Relaxed point defects in Y4Al2O9 (P21/c)

Each is one defect in a periodic cell, named by the atoms that it adds and removes. Nearby atoms may have rearranged, and its site needn't be the most stable one. Unless it was free, the lattice is the bulk crystal's, which may come from another functional.

Fe in place of one Al atom (Al15FeO72Y32, charge -1, atomic moments summing to 3.8 μB), relaxed in r2SCAN:
120
Lattice="-3.8337 0 -10.5588 7.373 -10.4701 0.0005 -7.373 -10.4701 -0.0005" pbc="T T T"
O -4.43 -2.786 -10.353
O -4.401 -13.294 -10.348
O -1.276 -13.279 -10.162
O -8.578 -13.167 -9.945
Y -6.604 -11.81 -9.919
Y 0.818 -11.8 -9.903
Y -2.947 -11.751 -9.675
Y -2.921 -1.265 -9.671
O -1.008 -10.552 -9.414
O -8.394 -10.486 -9.417
O -4.774 -10.404 -9.425
O 2.589 -10.404 -9.434
Al 0.591 -7.105 -9.351
O -8.422 -7.706 -9.335
O -1.051 -7.731 -9.331
Al -6.783 -7.084 -9.35
Al -2.688 -17.581 -9.213
Al -2.685 -7.108 -9.217
O -2.796 -5.397 -8.964
O -2.808 -15.879 -8.936
O -6.634 -15.919 -8.815
O -6.63 -5.424 -8.84
Y -4.678 -14.698 -8.497
Y -4.678 -4.223 -8.51
Y -1.079 -14.545 -8.295
Y -1.058 -4.085 -8.26
O -6.309 -13.2 -8.091
O 1.021 -13.207 -8.125
O 1.108 -8.018 -7.955
O -3.151 -13.225 -7.892
O -6.266 -7.996 -7.948
O -3.225 -2.722 -7.86
O -3.084 -18.444 -7.732
O -3.091 -7.961 -7.731
Y -8.351 -9.31 -7.539
Y -0.976 -9.325 -7.545
Y -4.748 -9.475 -7.324
Y 2.634 -9.477 -7.323
O -2.793 -10.659 -6.961
O 0.758 -10.651 -6.909
O -6.622 -10.647 -6.873
O 4.595 -10.637 -6.921
Al -6.742 -12.357 -6.614
Al 0.636 -12.353 -6.635
O -0.999 -12.963 -6.516
Al -2.639 -12.331 -6.477
O -1.015 -2.497 -6.52
Al -2.647 -1.847 -6.468
O -1.053 -15.778 -6.436
O -4.641 -15.665 -6.404
O -1.073 -5.323 -6.41
O -4.646 -5.172 -6.411
Y -6.501 -6.491 -6.176
Y 0.877 -6.501 -6.182
Y -2.877 -17.032 -5.941
Y -2.882 -6.574 -5.927
O -0.768 -18.51 -5.675
O -0.78 -8.056 -5.686
O -4.993 -7.994 -5.493
O 2.374 -8.027 -5.49
O -6.237 -12.974 -5.07
O 1.181 -12.926 -5.088
O -3.029 -12.926 -4.887
O -3.041 -2.431 -4.868
Y -0.959 -14.36 -4.631
Y -0.946 -3.903 -4.63
Y 2.675 -14.438 -4.388
Y -4.692 -14.465 -4.292
O 0.827 -15.765 -4.153
O -2.724 -15.652 -4.167
O 0.775 -5.33 -4.188
Al -1.184 -19.085 -4.077
O -2.825 -18.454 -4.057
Al -1.198 -8.637 -4.088
O -2.828 -7.977 -4.063
O -2.779 -5.166 -4.136
Al -4.471 -8.572 -3.938
Al 2.917 -8.62 -3.947
O -4.606 -10.268 -3.682
O 2.797 -10.327 -3.697
O -8.417 -10.277 -3.566
O -1.028 -10.301 -3.608
Y -6.424 -11.497 -3.235
Y 0.908 -11.481 -3.237
Y -2.897 -11.651 -2.988
Y 4.53 -11.627 -3.013
O -0.717 -13 -2.841
O -0.741 -2.507 -2.833
O -0.652 -18.182 -2.675
O -4.844 -12.875 -2.725
O -0.692 -7.743 -2.672
O 2.446 -12.95 -2.614
O 2.49 -7.808 -2.451
O -4.862 -7.709 -2.452
Y -2.763 -16.857 -2.294
Y -2.756 -6.396 -2.27
Y 0.828 -6.275 -2.097
Y 0.833 -16.684 -2.044
O 2.746 -5.12 -2.032
O 2.807 -15.512 -1.694
O -1.057 -15.521 -1.616
O -1.024 -5.067 -1.629
Al -1.18 -13.807 -1.339
Al -1.129 -3.363 -1.347
Al 2.966 -13.845 -1.204
O 4.605 -13.21 -1.221
O -2.753 -13.065 -1.208
Fe -4.573 -13.967 -1.082
O -6.426 -10.525 -1.125
O 0.945 -10.54 -1.13
O 4.536 -10.393 -1.138
O -2.851 -10.327 -1.145
Y -0.899 -19.671 -0.906
Y -0.91 -9.206 -0.881
Y -4.659 -9.115 -0.657
Y 2.71 -9.144 -0.651
O -2.53 -7.629 -0.392
O 4.824 -7.645 -0.405
O 0.599 -18.152 -0.203
O 0.611 -7.692 -0.205

Fe in place of one Al atom (Al15FeO72Y32, charge +1, atomic moments summing to 3.8 μB), loosely relaxed in r2SCAN:
120
Lattice="-3.8337 0 -10.5588 7.373 -10.4701 0.0005 -7.373 -10.4701 -0.0005" pbc="T T T"
O -4.444 -2.788 -10.36
O -4.46 -13.232 -10.338
O -8.671 -13.301 -10.162
O -1.307 -13.289 -10.165
Y -6.558 -11.805 -9.899
Y 0.821 -11.826 -9.902
Y -2.922 -1.286 -9.684
Y -2.943 -11.738 -9.636
O 2.589 -10.429 -9.472
O -8.377 -10.552 -9.429
O -0.989 -10.569 -9.396
O -4.789 -10.406 -9.425
O -8.419 -7.742 -9.36
Al -6.785 -7.097 -9.36
O -1.037 -7.758 -9.294
Al 0.597 -7.109 -9.342
Al -2.685 -17.603 -9.222
Al -2.673 -7.129 -9.197
O -2.814 -15.91 -8.874
O -6.641 -5.43 -8.861
O -2.81 -5.425 -8.934
O -6.645 -15.918 -8.817
Y -4.694 -14.706 -8.514
Y -4.684 -4.243 -8.515
Y -1.073 -14.546 -8.301
Y -1.089 -4.082 -8.292
O -6.363 -13.215 -8.112
O 1.024 -13.216 -8.112
O -3.183 -13.24 -7.882
O -6.271 -7.997 -7.947
O 1.136 -8.005 -7.937
O -3.167 -2.768 -7.899
O -3.071 -18.465 -7.735
O -3.087 -7.976 -7.711
Y -8.348 -9.322 -7.559
Y -0.972 -9.34 -7.517
Y 2.649 -9.526 -7.405
Y -4.752 -9.472 -7.318
O -2.8 -10.669 -6.991
O 4.593 -10.679 -7.006
O -6.627 -10.657 -6.886
O 0.774 -10.662 -6.907
Al -6.757 -12.363 -6.621
Al 0.625 -12.36 -6.624
O -1.017 -12.961 -6.516
Al -2.656 -12.332 -6.481
O -1.018 -2.52 -6.489
Al -2.649 -1.87 -6.49
O -1.034 -15.758 -6.427
O -4.662 -15.662 -6.398
O -1.054 -5.319 -6.415
O -4.651 -5.172 -6.403
Y -6.494 -6.498 -6.178
Y 0.838 -6.486 -6.212
Y -2.833 -16.966 -6.021
Y -2.889 -6.563 -5.936
O -0.795 -18.504 -5.69
O -0.737 -8.06 -5.667
O 2.412 -8.112 -5.557
O -4.991 -8.005 -5.48
O -6.22 -12.945 -5.07
O 1.133 -12.936 -5.059
O -3.066 -12.881 -4.876
O -3.088 -2.396 -4.883
Y -0.943 -14.356 -4.633
Y -0.937 -3.92 -4.616
Y -4.696 -14.439 -4.383
Y 2.67 -14.435 -4.381
O 0.819 -15.765 -4.15
O 0.837 -5.337 -4.155
Al -1.193 -19.054 -4.09
O -2.83 -18.296 -4.092
O -2.754 -15.605 -4.144
Al -1.176 -8.612 -4.07
O -2.809 -7.962 -4.052
O -2.766 -5.152 -4.141
Al -4.447 -8.581 -3.932
Fe 2.897 -8.539 -3.939
O -4.591 -10.282 -3.652
O 2.699 -10.266 -3.708
O -1.06 -10.284 -3.579
O -8.459 -10.245 -3.576
Y -6.464 -11.462 -3.251
Y 0.855 -11.491 -3.211
Y 4.538 -11.657 -3.003
Y -2.87 -11.621 -3.01
O -0.756 -12.977 -2.821
O -0.781 -2.472 -2.844
O -0.698 -18.156 -2.678
O -0.627 -7.725 -2.665
O -4.969 -12.947 -2.608
O 2.445 -12.907 -2.616
O 2.596 -7.764 -2.368
O -4.844 -7.725 -2.445
Y -2.761 -6.383 -2.271
Y -2.706 -16.799 -2.234
Y 0.865 -16.705 -2.056
Y 0.832 -6.221 -2.02
O 2.799 -15.49 -1.737
O -1.004 -5.043 -1.657
O 2.805 -5.049 -1.718
O -0.994 -15.52 -1.573
Al -1.147 -3.346 -1.354
Al -1.153 -13.816 -1.328
Al -4.43 -13.849 -1.209
Al 2.942 -13.831 -1.212
O -2.794 -13.214 -1.231
O 4.587 -13.217 -1.224
O 4.52 -10.405 -1.152
O -6.43 -10.534 -1.147
O 0.952 -10.539 -1.116
O -2.824 -10.394 -1.137
Y -0.905 -19.674 -0.912
Y -0.896 -9.2 -0.874
Y -4.653 -9.152 -0.668
Y 2.725 -9.172 -0.585
O 4.837 -7.656 -0.39
O -2.517 -7.638 -0.405
O 0.602 -18.163 -0.217
O 0.646 -7.699 -0.203

Fe in place of one Al atom (Al15FeO72Y32, charge +3, atomic moments summing to 1.9 μB), loosely relaxed in r2SCAN:
120
Lattice="-3.8337 0 -10.5588 7.373 -10.4701 0.0005 -7.373 -10.4701 -0.0005" pbc="T T T"
O -8.905 -13.441 -10.299
O -4.559 -13.134 -10.346
O -4.455 -2.75 -10.334
O -1.31 -13.281 -10.155
Y 0.797 -11.805 -9.901
Y -2.885 -11.703 -9.66
Y -6.403 -11.588 -9.652
Y -3.048 -1.175 -9.574
O -8.411 -10.616 -9.463
O -0.989 -10.531 -9.438
O 2.554 -10.373 -9.412
O -4.675 -10.297 -9.422
O -8.415 -7.779 -9.368
O -1.046 -7.748 -9.362
Al -6.783 -7.106 -9.372
Al 0.587 -7.111 -9.359
Al -2.674 -17.603 -9.233
Al -2.671 -7.107 -9.233
O -2.809 -15.892 -8.971
O -2.785 -5.4 -8.955
O -6.646 -5.432 -8.876
O -6.658 -15.929 -8.811
Y -4.694 -14.726 -8.573
Y -4.685 -4.243 -8.506
Y -1.073 -14.579 -8.307
Y -1.077 -4.143 -8.172
O -6.443 -13.287 -8.127
O 1.052 -13.197 -8.099
O -6.267 -7.99 -7.95
O -3.263 -13.2 -7.885
O 1.105 -8.01 -7.947
O -3.062 -2.799 -7.916
O -3.071 -18.45 -7.734
O -3.078 -7.937 -7.733
Y -8.361 -9.31 -7.593
Y -0.97 -9.312 -7.556
Y 2.611 -9.462 -7.285
Y -4.708 -9.418 -7.312
O -6.584 -10.73 -7.208
O 4.57 -10.702 -7.071
O -2.775 -10.641 -6.982
O 0.744 -10.645 -6.866
O -1.039 -12.988 -6.554
Al -6.742 -12.365 -6.637
Al 0.6 -12.352 -6.619
O -4.637 -15.65 -6.476
Al -2.659 -12.312 -6.5
Al -2.627 -1.871 -6.478
O -1.07 -15.783 -6.408
O -1.066 -5.308 -6.365
O -4.658 -5.171 -6.406
O -0.987 -2.504 -6.377
Y -6.504 -6.504 -6.179
Y 0.869 -6.513 -6.215
Y -2.857 -17.062 -5.962
Y -2.901 -6.574 -5.926
O -0.758 -18.546 -5.718
O -0.781 -8.013 -5.703
O -5.01 -8.044 -5.461
O 2.378 -7.981 -5.476
O -6.087 -12.77 -5.072
O 1.073 -12.941 -5.041
O -3.043 -12.838 -4.862
O -3.13 -2.386 -4.887
Y -4.667 -14.433 -4.654
Y -0.944 -14.358 -4.643
Y -0.98 -3.939 -4.534
Y 2.643 -14.431 -4.391
Al -1.163 -19.084 -4.113
O -2.797 -18.453 -4.092
O 0.796 -15.761 -4.138
O -2.819 -15.607 -4.111
Al -1.173 -8.578 -4.109
O -2.796 -5.158 -4.135
O 0.89 -5.232 -4.149
O -2.82 -7.982 -4.038
Al -4.458 -8.587 -3.906
Al 2.918 -8.521 -3.917
O -8.398 -10.281 -3.635
O -1.013 -10.244 -3.612
O 2.762 -10.208 -3.56
O -4.588 -10.284 -3.523
Y 0.93 -11.451 -3.229
Y -6.545 -11.401 -3.238
Y -2.734 -11.486 -3.083
Y 4.488 -11.61 -3.01
O -0.851 -12.918 -2.789
O -0.737 -2.46 -2.822
O -0.662 -18.178 -2.689
O -0.63 -7.701 -2.7
O 2.412 -12.934 -2.607
O -5.032 -13.141 -2.533
O -4.847 -7.719 -2.429
O 2.596 -7.588 -2.439
Y -2.6 -16.942 -2.32
Y -2.788 -6.369 -2.251
Y 0.787 -6.256 -2.08
Y 0.889 -16.7 -2.028
O 2.804 -15.501 -1.695
O -1.016 -5.009 -1.694
O -1.006 -15.508 -1.564
O 2.901 -5.051 -1.428
Al -1.121 -13.816 -1.325
Al -1.151 -3.318 -1.334
Fe -4.432 -13.893 -1.18
Al 2.948 -13.834 -1.202
O 4.581 -13.189 -1.23
O -2.875 -13.252 -1.137
O -6.45 -10.572 -1.123
O -2.759 -10.475 -1.093
O 0.958 -10.521 -1.13
O 4.56 -10.384 -1.147
Y -0.902 -19.664 -0.863
Y -0.863 -9.17 -0.892
Y -4.646 -9.195 -0.697
Y 2.741 -9.133 -0.689
O -2.526 -7.666 -0.421
O 4.857 -7.637 -0.407
O 0.622 -18.179 -0.225
O 0.623 -7.645 -0.242

Fe in place of one Al atom (Al15FeO72Y32, charge -3, atomic moments summing to 2.6 μB), loosely relaxed in r2SCAN:
120
Lattice="-3.8337 0 -10.5588 7.373 -10.4701 0.0005 -7.373 -10.4701 -0.0005" pbc="T T T"
O -4.323 -13.331 -10.355
O -4.56 -2.745 -10.311
O -1.24 -13.275 -10.174
O -8.591 -13.125 -9.961
Y -6.652 -11.836 -9.95
Y 0.831 -11.823 -9.929
Y -2.944 -11.744 -9.676
Y -2.929 -1.298 -9.746
O -1.003 -10.554 -9.401
O -8.427 -10.469 -9.424
O -4.772 -10.419 -9.438
O 2.592 -10.398 -9.436
Al -6.777 -7.081 -9.366
O -8.415 -7.702 -9.32
O -1.054 -7.728 -9.312
Al 0.596 -7.117 -9.332
Al -2.679 -17.576 -9.214
Al -2.702 -7.141 -9.17
O -2.786 -15.871 -8.973
O -6.638 -5.414 -8.876
O -6.519 -16.009 -8.623
O -2.9 -5.526 -8.562
Y -4.646 -14.7 -8.485
Y -4.709 -4.202 -8.495
Y -1.018 -4.193 -8.42
Y -1.072 -14.534 -8.296
O -6.28 -13.208 -8.126
O 0.978 -13.21 -8.113
O 1.097 -8.09 -7.959
O -6.243 -7.982 -7.962
O -3.117 -13.234 -7.887
O -3.322 -2.647 -7.878
O -3.094 -18.433 -7.74
O -3.056 -8.076 -7.706
Y -8.366 -9.318 -7.544
Y -0.966 -9.333 -7.524
Y -4.756 -9.503 -7.334
Y 2.646 -9.491 -7.318
O -6.646 -10.661 -6.899
O -2.803 -10.684 -6.946
O 0.777 -10.66 -6.864
O 4.618 -10.609 -6.859
Al -6.767 -12.378 -6.657
Al 0.64 -12.358 -6.616
O -1.035 -2.521 -6.601
O -1.043 -15.777 -6.452
O -0.994 -12.961 -6.484
Al -2.634 -12.344 -6.459
Al -2.65 -1.845 -6.492
O -4.584 -15.656 -6.393
O -1.036 -5.315 -6.437
O -4.722 -5.137 -6.378
Y -6.518 -6.503 -6.164
Y 0.903 -6.479 -6.211
Y -2.888 -6.482 -6.062
Y -2.872 -17.045 -5.906
O -0.808 -18.51 -5.672
O -0.691 -8.076 -5.679
O -5.044 -8.023 -5.507
O 2.428 -8 -5.487
O -6.262 -12.971 -5.103
O 1.191 -12.925 -5.073
O -3.02 -12.926 -4.87
O -3.046 -2.426 -4.887
Y -0.935 -3.901 -4.666
Y -0.946 -14.364 -4.616
Y 2.673 -14.437 -4.357
Y -4.688 -14.45 -4.273
O 0.822 -15.775 -4.151
O -2.662 -15.656 -4.181
O -2.819 -7.959 -4.159
O 0.756 -5.311 -4.22
O -2.791 -5.165 -4.206
Al -1.196 -19.079 -4.06
Al -1.179 -8.589 -4.082
O -2.827 -18.429 -3.983
Al -4.447 -8.573 -3.971
Al 2.908 -8.584 -3.913
O -4.593 -10.263 -3.686
O 2.787 -10.299 -3.694
O -8.436 -10.275 -3.575
O -1.01 -10.239 -3.522
Y -6.409 -11.52 -3.231
Y 0.905 -11.461 -3.234
Y 4.54 -11.626 -3.03
Y -2.936 -11.702 -2.934
O -0.763 -2.49 -2.869
O -0.7 -12.997 -2.839
O -0.595 -18.204 -2.678
O -4.849 -12.849 -2.718
O -0.72 -7.671 -2.659
O 2.445 -12.916 -2.608
O -4.829 -7.707 -2.478
O 2.446 -7.795 -2.411
O -4.577 -15.542 -2.305
Y -2.744 -6.401 -2.33
Y -2.789 -16.777 -2.233
Y 0.851 -16.69 -2.056
Y 0.849 -6.127 -2.023
O 2.805 -15.482 -1.761
O -1.136 -5.063 -1.656
O -1.01 -15.52 -1.626
Al -1.068 -3.362 -1.36
Al -1.161 -13.81 -1.331
O 4.627 -13.2 -1.271
Al 2.992 -13.831 -1.223
O -2.73 -13.1 -1.182
O -6.434 -10.5 -1.146
O 0.959 -10.527 -1.12
O 4.53 -10.385 -1.142
O -2.865 -10.327 -1.137
Y -0.898 -19.666 -0.909
Fe -4.753 -14.248 -0.945
Y -0.913 -9.194 -0.922
Y -4.658 -9.102 -0.663
Y 2.719 -9.132 -0.637
O 4.85 -7.656 -0.381
O -2.566 -7.638 -0.415
O 0.624 -18.15 -0.209
O 0.552 -7.668 -0.153

Fe in place of one Al atom (Al15FeO72Y32, charge -2, atomic moments summing to 3.2 μB), loosely relaxed in r2SCAN:
120
Lattice="-3.8337 0 -10.5588 7.373 -10.4701 0.0005 -7.373 -10.4701 -0.0005" pbc="T T T"
O -4.475 -13.26 -10.355
O -4.409 -2.778 -10.328
O -8.651 -13.276 -10.153
O -1.346 -13.325 -10.143
Y -6.554 -11.811 -9.915
Y 0.858 -11.736 -9.785
Y -2.95 -11.747 -9.668
Y -2.919 -1.243 -9.624
O -1.036 -10.56 -9.493
O -1.061 -7.744 -9.46
O -8.349 -10.538 -9.417
O -4.815 -10.419 -9.412
O 2.658 -10.393 -9.398
Al -6.77 -7.105 -9.358
Al 0.57 -7.104 -9.387
O -8.401 -7.736 -9.282
Al -2.663 -17.588 -9.194
Al -2.682 -7.128 -9.249
O -2.832 -15.888 -8.943
O -6.636 -5.441 -8.873
O -2.789 -5.424 -8.924
O -6.664 -15.918 -8.808
Y -4.692 -14.706 -8.501
Y -4.681 -4.259 -8.528
Y -1.09 -14.572 -8.285
Y -1.091 -4.076 -8.281
O 1.002 -13.296 -8.109
O -6.359 -13.201 -8.105
O -6.219 -7.988 -7.955
O 1.046 -8.025 -7.977
O -3.168 -13.244 -7.887
O -3.184 -2.777 -7.863
O -3.071 -18.458 -7.73
O -3.048 -7.981 -7.745
Y -0.98 -9.298 -7.643
Y -8.356 -9.32 -7.533
Y -4.735 -9.474 -7.328
Y 2.61 -9.443 -7.25
O 0.716 -10.731 -7.185
O -2.786 -10.678 -7.023
O 4.603 -10.684 -7.043
O -6.607 -10.648 -6.875
Al 0.619 -12.374 -6.658
Al -6.753 -12.351 -6.612
O -1.014 -12.982 -6.475
Al -2.648 -12.335 -6.487
O -1.018 -2.496 -6.5
Al -2.652 -1.854 -6.47
O -1.053 -15.789 -6.412
O -4.677 -15.565 -6.405
O -1.089 -5.284 -6.41
O -4.655 -5.179 -6.423
Y -6.512 -6.508 -6.171
Y 0.866 -6.467 -6.222
Y -2.882 -6.568 -5.952
Y -2.936 -17.072 -5.877
O -0.751 -18.548 -5.68
O -0.759 -8.055 -5.727
O 2.473 -7.821 -5.658
O -4.966 -7.991 -5.504
O -6.241 -12.923 -5.052
O 1.218 -12.865 -5.109
O -3.096 -12.872 -4.89
O -3.056 -2.379 -4.852
Y -0.98 -14.405 -4.599
Y -0.951 -3.896 -4.6
Y 2.669 -14.414 -4.4
Y -4.725 -14.435 -4.344
O 0.836 -15.756 -4.167
Fe 2.669 -8.893 -4.155
O 0.786 -5.288 -4.168
Al -1.23 -19.083 -4.075
O -2.793 -15.584 -4.14
Al -1.139 -8.617 -4.11
O -2.791 -7.972 -4.095
O -2.787 -5.149 -4.144
O -2.817 -18.363 -4.031
Al -4.43 -8.579 -3.956
O -4.589 -10.281 -3.717
O -8.444 -10.307 -3.641
O -1.072 -10.287 -3.603
Y -6.472 -11.431 -3.238
Y 0.932 -11.442 -3.249
Y -2.858 -11.611 -3.033
O 2.823 -10.314 -2.984
O -0.758 -12.951 -2.855
Y 4.568 -11.637 -2.93
O -0.735 -2.5 -2.792
O -0.566 -18.26 -2.678
O -0.686 -7.719 -2.673
O 2.401 -13.026 -2.601
O -4.937 -12.863 -2.61
O -4.817 -7.734 -2.466
Y -2.841 -16.915 -2.3
Y -2.735 -6.393 -2.277
O 2.59 -7.604 -2.235
Y 0.855 -16.715 -2.06
Y 0.88 -6.277 -2.054
O 2.762 -4.946 -1.8
O -0.996 -15.512 -1.69
O 2.831 -15.553 -1.65
O -1.033 -5.054 -1.608
Al -1.146 -13.821 -1.37
Al -1.15 -3.355 -1.307
Al 2.954 -13.874 -1.174
Al -4.434 -13.794 -1.221
O -2.783 -13.201 -1.241
O 4.585 -13.212 -1.159
O 0.837 -10.581 -1.095
O -6.396 -10.524 -1.121
O -2.849 -10.401 -1.15
O 4.698 -10.431 -1.038
Y 2.742 -9.282 -0.879
Y -0.926 -9.203 -0.894
Y -0.851 -19.637 -0.845
Y -4.639 -9.108 -0.643
O -2.598 -7.677 -0.414
O 4.989 -7.579 -0.386
O 0.707 -18.155 -0.212
O 0.443 -7.638 -0.176

Fe in place of one Al atom (Al15FeO72Y32, atomic moments summing to 4.8 μB), loosely relaxed in r2SCAN:
120
Lattice="-3.8337 0 -10.5588 7.373 -10.4701 0.0005 -7.373 -10.4701 -0.0005" pbc="T T T"
O -4.408 -2.78 -10.359
O -4.433 -13.264 -10.348
O -1.291 -13.283 -10.159
O -8.629 -13.2 -10.026
Y -6.572 -11.794 -9.891
Y 0.81 -11.793 -9.899
Y -2.94 -11.745 -9.666
Y -2.943 -1.239 -9.625
O -8.378 -10.512 -9.42
O -1.008 -10.549 -9.416
O -4.781 -10.409 -9.423
O 2.579 -10.398 -9.428
Al -6.784 -7.092 -9.356
Al 0.586 -7.096 -9.356
O -8.422 -7.722 -9.338
O -1.05 -7.737 -9.336
Al -2.687 -17.588 -9.214
Al -2.683 -7.115 -9.217
O -2.798 -5.405 -8.964
O -2.817 -15.887 -8.928
O -6.651 -15.9 -8.847
O -6.635 -5.429 -8.85
Y -4.688 -14.702 -8.506
Y -4.681 -4.232 -8.518
Y -1.082 -14.554 -8.295
Y -1.079 -4.084 -8.254
O -6.341 -13.206 -8.101
O 1.023 -13.207 -8.123
O -6.264 -7.998 -7.951
O 1.11 -7.997 -7.951
O -3.17 -13.228 -7.889
O -3.192 -2.759 -7.868
O -3.081 -18.448 -7.729
O -3.087 -7.965 -7.729
Y -8.347 -9.31 -7.546
Y -0.98 -9.32 -7.545
Y -4.747 -9.47 -7.319
Y 2.623 -9.466 -7.317
O -2.793 -10.662 -6.973
O 4.582 -10.666 -6.993
O 0.751 -10.652 -6.91
O -6.622 -10.649 -6.884
Al -6.746 -12.356 -6.616
Al 0.627 -12.355 -6.633
O -1.009 -12.97 -6.512
Al -2.647 -12.332 -6.479
O -1.013 -2.499 -6.496
Al -2.649 -1.858 -6.473
O -1.054 -15.779 -6.428
O -4.652 -15.653 -6.403
O -1.066 -5.317 -6.405
O -4.647 -5.173 -6.413
Y -6.498 -6.496 -6.182
Y 0.87 -6.509 -6.175
Y -2.873 -17.033 -5.951
Y -2.883 -6.573 -5.928
O -0.763 -18.515 -5.682
O -0.78 -8.053 -5.684
O -4.988 -8.001 -5.488
O 2.368 -8.023 -5.486
O -6.216 -12.947 -5.069
O 1.167 -12.928 -5.082
O -3.049 -12.907 -4.878
O -3.057 -2.42 -4.871
Y -0.95 -14.369 -4.63
Y -0.95 -3.904 -4.613
Y -4.697 -14.464 -4.365
Y 2.672 -14.438 -4.391
O 0.826 -15.768 -4.154
O -2.748 -15.643 -4.158
O 0.805 -5.314 -4.165
Al -1.184 -19.082 -4.086
O -2.822 -18.451 -4.073
Al -1.192 -8.627 -4.085
O -2.82 -7.97 -4.05
O -2.775 -5.161 -4.135
Al -4.459 -8.578 -3.935
Al 2.917 -8.605 -3.942
O -4.593 -10.28 -3.67
O 2.789 -10.31 -3.678
O -8.423 -10.277 -3.588
O -1.042 -10.297 -3.603
Y -6.474 -11.447 -3.256
Y 0.914 -11.478 -3.236
Y -2.861 -11.619 -3.017
Y 4.514 -11.627 -3.007
O -0.734 -12.982 -2.836
O -0.745 -2.491 -2.831
O -0.663 -18.184 -2.674
O -4.927 -12.891 -2.672
O -0.668 -7.742 -2.67
O 2.441 -12.949 -2.61
O 2.516 -7.77 -2.449
O -4.857 -7.725 -2.448
Y -2.726 -16.886 -2.296
Y -2.755 -6.387 -2.264
Y 0.834 -6.275 -2.077
Y 0.854 -16.701 -2.048
O 2.796 -5.105 -1.871
O 2.81 -15.515 -1.691
O -1.027 -15.53 -1.618
O -1.012 -5.055 -1.635
Al -1.137 -13.824 -1.345
Al -1.135 -3.35 -1.344
Fe -4.492 -13.872 -1.164
Al 2.961 -13.847 -1.2
O -2.756 -13.152 -1.218
O 4.599 -13.209 -1.21
O -6.43 -10.53 -1.126
O 0.945 -10.537 -1.129
O -2.838 -10.381 -1.142
O 4.537 -10.394 -1.139
Y -0.904 -19.673 -0.89
Y -0.905 -9.209 -0.877
Y -4.655 -9.132 -0.659
Y 2.717 -9.143 -0.655
O -2.533 -7.647 -0.4
O 4.832 -7.648 -0.403
O 0.608 -18.161 -0.207
O 0.612 -7.696 -0.207

Fe in place of one Al atom (Al15FeO72Y32, charge +2, atomic moments summing to 2.8 μB), loosely relaxed in r2SCAN:
120
Lattice="-3.8337 0 -10.5588 7.373 -10.4701 0.0005 -7.373 -10.4701 -0.0005" pbc="T T T"
O -4.419 -2.775 -10.35
O -4.514 -13.185 -10.347
O -8.677 -13.3 -10.172
O -1.304 -13.285 -10.155
Y 0.802 -11.806 -9.897
Y -6.474 -11.678 -9.75
Y -2.909 -11.722 -9.656
Y -3.006 -1.203 -9.592
O -8.399 -10.572 -9.444
O -0.995 -10.545 -9.435
O -4.736 -10.354 -9.425
O 2.572 -10.392 -9.422
O -8.417 -7.756 -9.351
O -1.048 -7.751 -9.358
Al -6.784 -7.097 -9.365
Al 0.586 -7.112 -9.36
Al -2.68 -17.6 -9.226
Al -2.675 -7.112 -9.229
O -2.812 -15.892 -8.965
O -2.784 -5.406 -8.954
O -6.641 -5.427 -8.868
O -6.657 -15.922 -8.834
Y -4.692 -14.725 -8.546
Y -4.678 -4.246 -8.51
Y -1.078 -14.574 -8.301
Y -1.073 -4.127 -8.194
O -6.398 -13.264 -8.105
O 1.051 -13.201 -8.105
O -6.264 -7.991 -7.951
O 1.104 -8.012 -7.95
O -3.22 -13.226 -7.889
O -3.095 -2.794 -7.906
O -3.078 -18.452 -7.732
O -3.08 -7.956 -7.735
Y -8.354 -9.314 -7.578
Y -0.977 -9.323 -7.558
Y 2.616 -9.47 -7.299
Y -4.726 -9.442 -7.318
O -6.605 -10.702 -7.08
O -2.787 -10.662 -6.994
O 4.574 -10.698 -7.048
O 0.748 -10.652 -6.883
Al -6.742 -12.367 -6.619
Al 0.611 -12.357 -6.622
O -1.026 -12.986 -6.539
Al -2.654 -12.328 -6.495
Al -2.634 -1.875 -6.478
O -1.066 -15.79 -6.417
O -4.642 -15.656 -6.444
O -1.066 -5.321 -6.384
O -4.654 -5.174 -6.406
O -0.996 -2.513 -6.414
Y -6.5 -6.501 -6.181
Y 0.868 -6.519 -6.2
Y -2.861 -17.063 -5.956
Y -2.897 -6.579 -5.932
O -0.762 -18.536 -5.704
O -0.782 -8.038 -5.698
O -5.005 -8.037 -5.473
O 2.373 -8.006 -5.478
O -6.132 -12.843 -5.059
O 1.099 -12.939 -5.048
O -3.05 -12.868 -4.87
O -3.11 -2.4 -4.883
Y -0.945 -14.367 -4.644
Y -0.969 -3.938 -4.565
Y -4.677 -14.461 -4.549
Y 2.649 -14.436 -4.39
O 0.853 -5.279 -4.165
Al -1.166 -19.089 -4.101
O -2.806 -18.47 -4.084
O 0.803 -15.767 -4.138
O -2.785 -15.636 -4.132
Al -1.185 -8.606 -4.103
O -2.792 -5.164 -4.138
O -2.824 -7.985 -4.045
Al -4.462 -8.595 -3.919
Al 2.913 -8.558 -3.922
O -8.391 -10.283 -3.607
O -4.592 -10.298 -3.581
O -1.034 -10.277 -3.62
O 2.763 -10.249 -3.587
Y 0.917 -11.47 -3.223
Y -6.518 -11.435 -3.229
Y -2.776 -11.54 -3.057
Y 4.494 -11.624 -3.009
O -0.829 -12.947 -2.8
O -0.746 -2.479 -2.827
O -0.674 -18.174 -2.682
O -0.641 -7.726 -2.694
O -4.974 -13.096 -2.594
O 2.422 -12.943 -2.604
O -4.859 -7.729 -2.441
O 2.572 -7.648 -2.441
Y -2.65 -16.935 -2.314
Y -2.783 -6.383 -2.26
Y 0.8 -6.262 -2.085
Y 0.874 -16.704 -2.032
O 2.805 -15.509 -1.697
O -1.022 -5.033 -1.684
O 2.827 -5.004 -1.678
O -1.028 -15.524 -1.579
Al -1.143 -13.828 -1.326
Al -1.146 -3.339 -1.339
Fe -4.435 -13.859 -1.161
Al 2.953 -13.843 -1.199
O 4.589 -13.202 -1.218
O -2.839 -13.176 -1.142
O -6.433 -10.568 -1.122
O 0.944 -10.527 -1.127
O -2.791 -10.43 -1.116
O 4.556 -10.393 -1.145
Y -0.896 -19.675 -0.875
Y -0.884 -9.181 -0.883
Y -4.648 -9.164 -0.676
Y 2.73 -9.146 -0.679
O -2.533 -7.654 -0.413
O 4.849 -7.651 -0.407
O 0.62 -18.18 -0.218
O 0.614 -7.659 -0.232
